Relaxed structures: R-3c NdAlO3(10-14) on P-4m2 CdZnTe2(100) [zincblende (110)]

2 cells of NdAlO3(10-14) on 3 of CdZnTe2(100), with [20-2-1] along [011]; the film is strained by +4.2% and +2.2% in the plane and −1.7% along its normal. The learned potential PET-MAD placed the film on the substrate, for up to three pairs of terminations. DFT then relaxed up to 6 Å on each side of the interface, with the rest of the substrate held and the rest of the film rigid, and the same atoms of each slab alone.

The strained slab of R-3c NdAlO3(10-14) alone (28 Al, 28 Nd and 84 O atoms), relaxed in r2SCAN+rVV10:
140
Lattice="4.4305 6.3806 0 -8.861 6.3806 0 0 0 30.72" pbc="T T F"
O -2.58 2.27 6.598
O 2.382 3.474 6.602
O -7.01 5.46 6.599
O -2.049 6.665 6.602
Nd -2.243 4.49 7.506
Nd -6.673 7.681 7.506
Nd -0.105 7.739 7.51
Nd -4.535 10.929 7.51
Al -1.373 1.429 7.645
O -0.178 3.005 7.63
Al 1.205 4.37 7.641
Al -5.803 4.62 7.645
O 2.245 6.032 7.58
O -4.608 6.195 7.631
Al -3.225 7.561 7.641
O -2.186 9.222 7.58
O 0.107 0.486 8.513
O -4.324 3.675 8.513
O -0.159 5.498 8.529
O -4.589 8.688 8.529
O -2.183 1.893 9.179
O 1.922 3.785 9.178
O -6.613 5.084 9.179
O -2.509 6.975 9.178
O -2.171 4.41 10.072
Al -1.189 6.088 10.144
O -6.602 7.6 10.073
Al -5.619 9.278 10.144
Al -3.406 2.913 10.151
Nd -0.106 2.927 10.169
Al -7.837 6.103 10.151
Nd -4.537 6.118 10.169
Nd 2.151 6.072 10.158
O -0.207 7.792 10.157
Nd -2.28 9.262 10.158
O -4.637 10.983 10.157
O 0.115 5.234 11.249
O -4.315 8.424 11.249
O -0.174 0.744 11.251
O -4.604 3.934 11.251
O -2.53 2.199 11.679
O 2.242 3.44 11.662
O -6.96 5.39 11.679
O -2.189 6.63 11.662
O 2.24 5.975 12.715
O -2.19 9.165 12.715
Al -1.196 1.298 12.766
O -0.201 3 12.816
Al -5.627 4.488 12.766
Nd -2.308 4.497 12.759
Al 1.02 4.488 12.766
O -4.631 6.191 12.816
Nd -6.738 7.688 12.759
Al -3.411 7.678 12.766
Nd -0.085 7.671 12.774
Nd -4.516 10.862 12.774
O 0.028 0.514 13.941
O -4.402 3.704 13.941
O -0.077 5.497 13.944
O -4.508 8.688 13.944
O -2.327 1.862 14.183
O 1.996 3.651 14.182
O -6.757 5.052 14.183
O -2.434 6.841 14.182
O -2.207 4.355 15.309
O -6.637 7.546 15.309
Al -3.428 2.868 15.36
Nd -0.102 2.862 15.368
Al -7.858 6.059 15.36
Nd -4.533 6.052 15.368
Al -1.213 6.059 15.36
Nd 2.106 6.068 15.353
O -0.218 7.761 15.41
Al -5.643 9.249 15.36
Nd -2.324 9.259 15.353
O -4.648 10.952 15.41
O -0.094 0.688 16.538
O -4.525 3.878 16.538
O 0.012 5.275 16.535
O -4.419 8.466 16.535
O -2.451 2.032 16.776
O 2.087 3.433 16.777
O -6.882 5.222 16.776
O -2.344 6.623 16.777
Nd -2.341 4.449 17.948
O 2.207 5.926 17.903
Nd -6.772 7.639 17.948
O -2.224 9.117 17.903
Al -1.23 1.249 17.954
O -0.235 2.952 18.004
Al -5.66 4.44 17.954
Al 0.986 4.439 17.954
O -4.665 6.142 18.004
Al -3.445 7.63 17.954
Nd -0.119 7.623 17.962
Nd -4.55 10.813 17.962
O 0.047 0.376 19.09
O -4.384 3.567 19.09
O -0.2 5.435 19.1
O -4.631 8.625 19.1
O -2.263 1.861 19.449
O -6.694 5.051 19.449
O 1.94 3.69 19.452
O -2.491 6.88 19.452
Al -3.447 2.833 20.599
Nd -0.135 2.847 20.598
O -2.267 4.375 20.586
Al -7.877 6.024 20.599
Nd -4.565 6.037 20.598
Al -1.229 6.034 20.603
Nd 2.101 6.016 20.589
O -6.697 7.565 20.586
Al -5.659 9.224 20.603
Nd -2.329 9.206 20.589
O -0.194 7.675 20.65
O -4.624 10.866 20.65
O -0.226 0.596 21.629
O -4.657 3.786 21.629
O 0.032 5.148 21.631
O -4.399 8.339 21.631
O -2.469 2.082 22.221
O 2.172 3.507 22.215
O -6.9 5.273 22.221
O -2.258 6.697 22.215
Al -1.051 1.12 23.14
Al -5.482 4.311 23.14
Al 0.811 4.559 23.142
Al -3.62 7.749 23.142
O -0.172 2.863 23.239
O 2.138 5.978 23.195
O -4.603 6.053 23.239
O -2.293 9.169 23.195
Nd -2.326 4.415 23.31
Nd -6.756 7.605 23.31
Nd -0.146 7.63 23.309
Nd -4.576 10.82 23.309
O 0.145 0.27 24.215
O -4.285 3.461 24.215
O -0.373 5.436 24.212
O -4.803 8.626 24.212

The interface (28 Al, 15 Cd, 28 Nd, 84 O, 30 Te and 15 Zn atoms), relaxed in r2SCAN+rVV10:
200
Lattice="4.4305 6.3806 0 -8.861 6.3806 0 0 0 53.76" pbc="T T F"
Te -0.002 1.645 6.97
Te -4.432 8.025 6.97
Te -0.002 8.025 6.97
Zn -2.219 2.778 7.759
Zn -6.649 9.159 7.759
Zn -2.218 9.159 7.759
Cd 0.002 0.088 9.314
Cd -4.429 6.468 9.314
Cd 0.001 6.468 9.314
Te -2.216 4.718 9.483
Te 2.215 4.718 9.483
Te -2.216 11.098 9.483
Te 0 1.727 11.639
Zn -2.215 3.19 11.639
Zn 2.215 3.19 11.639
Te -4.431 8.108 11.639
Te 0 8.108 11.639
Zn -2.215 9.571 11.639
Cd 0 0 13.854
Te -2.215 4.653 13.854
Te 2.215 4.653 13.854
Cd -4.43 6.381 13.854
Cd 0 6.381 13.854
Te -2.215 11.034 13.854
Te 0 1.727 16.069
Zn -2.215 3.19 16.069
Zn 2.215 3.19 16.069
Te -4.431 8.108 16.069
Te 0 8.108 16.069
Zn -2.215 9.571 16.069
Cd 0 0 18.284
Te -2.215 4.653 18.284
Te 2.215 4.653 18.284
Cd -4.43 6.381 18.284
Cd 0 6.381 18.284
Te -2.215 11.034 18.284
Te 0 1.727 20.5
Zn -2.215 3.19 20.5
Zn 2.215 3.19 20.5
Te -4.431 8.108 20.5
Te 0 8.108 20.5
Zn -2.215 9.571 20.5
Te 2.226 4.675 22.629
Te -2.175 4.668 22.749
Cd -4.418 6.375 22.728
Cd 0.03 6.394 22.724
Te -2.251 11.083 22.688
Cd -0.03 0.083 22.785
Zn 2.078 3.191 24.778
Te 0.087 8.236 24.835
Zn -2.19 9.53 24.815
Te -4.503 8.172 24.91
Zn -2.097 3.294 25.041
Te -0.001 1.641 25.12
Te 1.914 4.841 26.776
Cd -4.522 6.283 26.905
Cd -4.391 12.139 26.894
Te -2.141 4.828 27.241
Cd -0.097 6.827 27.211
Te -2.085 10.663 27.189
O -0.201 8.233 28.966
O -4.33 6.665 29.083
O -4.677 11.841 29.127
O 0.191 3.261 29.178
Nd -4.356 4.314 29.922
Nd 2.153 4.391 29.962
Nd -2.314 7.64 30.017
Nd 0.012 1.218 30.139
Al -1.002 4.238 30.112
O 0.132 5.824 30.139
O -4.385 9.15 30.1
Al -3.474 10.903 30.137
O -2.394 2.824 30.221
O -6.785 6.142 30.226
Al -5.461 7.505 30.214
Al 0.943 7.586 30.216
O -2.367 5.405 31
O -2.014 9.913 30.957
O 2.37 6.7 31.079
O -6.756 8.613 31.099
O 0.012 8.123 31.638
O -0.297 3.65 31.703
O -4.658 6.889 31.679
O -4.333 11.346 31.678
O -4.345 4.283 32.549
O 0.092 1.096 32.633
Al -3.372 5.97 32.641
Al -1.15 9.169 32.647
Nd -2.303 2.804 32.703
Al 1.059 2.798 32.684
O 2.043 4.474 32.721
Nd -0.024 5.916 32.674
Nd -6.693 6.006 32.702
Al 3.281 5.962 32.672
O -2.395 7.686 32.671
Nd -4.469 9.173 32.682
O -2.07 5.114 33.753
O 2.083 6.999 33.775
O -6.492 8.308 33.779
O -2.341 10.198 33.752
O 0.055 3.328 34.185
O -4.38 6.495 34.167
O -0.262 8.461 34.175
O -4.698 11.628 34.188
O 0.063 5.852 35.23
O -4.368 9.042 35.23
Nd -0.055 1.184 35.274
O -2.379 2.877 35.331
Nd -4.485 4.375 35.274
Al -1.158 4.365 35.281
Nd 2.167 4.358 35.289
O -6.809 6.068 35.331
Nd -2.263 7.549 35.289
Al -5.589 7.555 35.281
Al 1.057 7.555 35.281
Al -3.374 10.746 35.281
O -2.255 5.375 36.459
O 2.281 6.772 36.456
O -6.686 8.565 36.459
O -2.15 9.962 36.456
O -0.182 3.528 36.697
O -4.612 6.719 36.697
O -0.074 8.12 36.698
O -4.505 11.31 36.698
O 0.046 1.042 37.824
O -4.385 4.232 37.824
Nd -2.28 2.739 37.883
Al 1.04 2.746 37.875
O 2.035 4.448 37.925
Nd -6.711 5.929 37.883
Al -3.391 5.936 37.875
Nd -0.072 5.946 37.868
Al 3.256 5.936 37.875
O -2.396 7.639 37.925
Nd -4.502 9.136 37.868
Al -1.175 9.126 37.875
O -2.166 5.152 39.05
O -6.597 8.343 39.05
O 2.159 6.946 39.053
O -2.272 10.136 39.053
O -0.091 3.31 39.292
O -4.521 6.5 39.292
O -0.198 8.29 39.291
O -4.629 11.48 39.291
O 0.029 5.803 40.418
O -4.401 8.994 40.418
Nd -0.088 1.136 40.462
O -2.412 2.829 40.519
Nd -4.519 4.326 40.462
Al -1.192 4.316 40.469
Nd 2.134 4.31 40.477
O -6.843 6.019 40.519
Al -5.622 7.507 40.469
Nd -2.297 7.5 40.477
Al 1.023 7.507 40.469
Al -3.407 10.697 40.469
O -2.378 5.312 41.615
O 2.299 6.634 41.605
O -6.809 8.502 41.615
O -2.131 9.824 41.605
O -0.238 3.567 41.967
O -4.669 6.757 41.967
O -0.01 8.119 41.964
O -4.441 11.309 41.964
O -0.014 1.062 43.101
Nd -2.313 2.724 43.113
Al 1.024 2.72 43.118
O -4.444 4.252 43.101
Nd -6.743 5.914 43.113
Al -3.407 5.911 43.118
Nd -0.077 5.893 43.104
Al 3.236 5.901 43.114
Nd -4.507 9.083 43.104
Al -1.194 9.091 43.114
O 2.059 4.362 43.165
O -2.371 7.552 43.165
O -2.146 5.025 44.146
O 2.026 6.853 44.144
O -6.576 8.216 44.146
O -2.404 10.044 44.144
O -0.006 3.384 44.73
O -4.436 6.574 44.73
O -0.217 8.34 44.736
O -4.647 11.53 44.736
Al -1.367 4.436 45.657
O -0.04 5.855 45.71
Al 1.201 7.378 45.655
Al -5.797 7.626 45.657
O -4.471 9.046 45.71
Al -3.229 10.568 45.655
Nd -0.073 1.101 45.825
O -2.35 2.74 45.754
Nd -4.504 4.292 45.825
Nd 2.107 4.316 45.824
O -6.781 5.93 45.754
Nd -2.323 7.506 45.824
O -2.551 5.312 46.727
O 2.398 6.528 46.73
O -6.981 8.503 46.727
O -2.032 9.718 46.73
